Relaxed point defects in LiNdSe2 (I41/amd)

Each is one defect in a periodic cell, named by the atoms that it adds and removes. Nearby atoms may have rearranged, and its site needn't be the most stable one. Unless it was free, the lattice is the bulk crystal's, which may come from another functional.

One interstitial H atom (HLi12Nd12Se24, charge +1), loosely relaxed in r2SCAN+rVV10:
49
Lattice="2.9236 -8.7707 -5.8672 2.9236 8.7707 -5.8672 8.7707 -2.9236 5.8672" pbc="T T T"
Se 5.827 1.36 -10.349
Se 5.828 -1.422 -7.36
Li 8.724 -1.446 -7.355
Nd 5.839 -4.362 -7.32
Se 11.688 -1.479 -7.321
Nd 5.826 1.504 -7.26
Se 8.756 1.451 -7.321
H 2.874 -6.147 -5.305
Li 2.89 6.983 -4.542
Nd 5.94 -7.297 -4.379
Se 8.786 -7.315 -4.392
Se 5.725 -4.381 -4.385
Li 8.781 -4.4 -4.379
Se 11.731 -4.402 -4.383
Nd 5.809 -1.457 -4.392
Se 8.715 -1.472 -4.409
Nd 11.559 -1.491 -4.391
Se 2.891 -1.396 -4.4
Se 11.724 1.434 -4.38
Li 2.913 1.468 -4.406
Se 5.809 1.477 -4.39
Li 8.752 1.47 -4.386
Se 2.919 4.333 -4.396
Nd 5.848 4.415 -4.375
Se 8.751 4.383 -4.402
Se 5.721 7.329 -4.387
Li 2.93 -4.007 -4.285
Se 2.929 -4.37 -1.47
Li 5.826 -4.387 -1.456
Se 8.787 -4.403 -1.473
Se 5.821 -1.457 -1.457
Nd 8.735 -1.473 -1.457
Se 11.674 -1.465 -1.471
Nd 2.902 -1.431 -1.45
Li 11.661 1.433 -1.48
Li 5.842 1.46 -1.47
Nd 8.753 4.371 -1.463
Se 11.675 4.364 -1.479
Se 11.687 -7.401 -1.417
Nd 8.771 -7.326 -1.441
Li 11.677 -4.333 -1.45
Se 8.781 1.447 -1.443
Se 2.927 1.476 -1.443
Se 5.831 4.37 -1.438
Nd 8.73 -4.416 1.459
Li 5.864 -1.486 1.476
Se 8.738 -1.483 1.465
Nd 8.773 1.445 1.492
Li 8.787 -1.581 4.122

One interstitial H atom (HLi12Nd12Se24, charge -1), loosely relaxed in r2SCAN+rVV10:
49
Lattice="2.9236 -8.7707 -5.8672 2.9236 8.7707 -5.8672 8.7707 -2.9236 5.8672" pbc="T T T"
Se 5.825 1.414 -10.253
Li 5.864 -1.427 -10.219
Nd 5.668 -4.277 -7.496
Li 8.761 -1.492 -7.264
Se 11.581 -1.472 -7.345
Se 5.966 -1.387 -7.296
Nd 5.828 1.511 -7.334
Se 2.984 4.121 -4.579
Se 5.782 -4.355 -4.472
Li 8.707 -4.366 -4.514
Nd 5.848 -7.254 -4.441
Se 8.765 -7.304 -4.393
Li 2.952 -4.392 -4.433
Se 11.492 -4.304 -4.436
Se 2.911 -1.462 -4.419
Nd 5.844 -1.45 -4.387
Se 8.752 -1.434 -4.371
Nd 11.682 -1.411 -4.41
Li 3.026 1.416 -4.368
Se 5.869 1.461 -4.398
Li 8.755 1.483 -4.374
Se 11.593 1.495 -4.377
Nd 5.828 4.413 -4.4
Se 8.756 4.356 -4.411
Se 5.777 7.335 -4.417
H 13.08 -6.09 -2.903
Li 11.718 -4.288 -1.644
Se 5.82 -7.276 -1.489
Nd 8.724 -7.276 -1.471
Li 5.765 -4.375 -1.493
Se 8.82 -4.366 -1.453
Se 2.968 -4.35 -1.492
Se 5.82 -1.488 -1.451
Se 11.683 -1.501 -1.481
Nd 2.885 -1.413 -1.482
Se 2.977 1.479 -1.494
Se 5.763 4.375 -1.478
Nd 8.683 4.382 -1.473
Nd 8.743 -1.411 -1.42
Li 5.773 1.533 -1.407
Se 8.78 1.481 -1.385
Li 11.598 1.458 -1.449
Se 11.645 4.391 -1.434
Se 11.555 -7.668 -1.283
Nd 8.751 -4.343 1.48
Li 5.864 -1.407 1.459
Se 8.679 -1.443 1.499
Nd 8.854 1.566 1.642
Li 8.61 -1.548 4.372

One interstitial H atom (HLi12Nd12Se24, atomic moments summing to 0.6 μB), loosely relaxed in r2SCAN+rVV10:
49
Lattice="2.9236 -8.7707 -5.8672 2.9236 8.7707 -5.8672 8.7707 -2.9236 5.8672" pbc="T T T"
Li 5.845 -1.424 -10.285
Nd 5.785 -4.345 -7.405
Se 5.836 -1.428 -7.352
Li 8.735 -1.437 -7.367
Se 8.73 1.442 -7.357
Nd 5.821 1.485 -7.357
Se 2.928 4.328 -4.477
Se 2.917 -7.293 -4.423
Nd 5.845 -7.279 -4.444
Se 8.764 -7.303 -4.427
Se 5.815 -4.363 -4.432
Li 8.751 -4.356 -4.428
Se 11.646 -4.349 -4.416
Se 2.916 -1.464 -4.436
Nd 5.844 -1.444 -4.425
Se 8.756 -1.441 -4.422
Nd 11.685 -1.429 -4.437
Li 2.948 1.48 -4.408
Se 5.814 1.475 -4.421
Li 8.762 1.484 -4.411
Se 11.629 1.49 -4.414
Nd 5.833 4.403 -4.406
Se 5.79 7.328 -4.424
Li 2.945 -4.345 -4.261
H 12.61 -6.331 -2.413
Se 8.776 -10.235 -1.504
Nd 8.69 -7.287 -1.503
Se 2.955 -4.362 -1.49
Se 8.847 -4.368 -1.493
Li 5.799 -4.336 -1.486
Se 5.833 -1.466 -1.479
Nd 2.907 -1.431 -1.494
Nd 8.749 -1.423 -1.474
Se 11.678 -1.423 -1.488
Se 2.931 1.472 -1.503
Li 5.816 1.474 -1.456
Li 11.633 1.483 -1.476
Se 5.801 4.397 -1.476
Nd 8.72 4.394 -1.479
Se 11.667 4.364 -1.476
Li 11.678 -4.115 -1.433
Se 8.769 1.484 -1.424
Se 11.591 -7.591 -1.306
Se 5.838 -4.394 1.439
Nd 8.761 -4.362 1.445
Li 5.878 -1.432 1.447
Se 8.73 -1.451 1.456
Nd 8.784 1.503 1.542
Li 8.744 -1.68 4.357
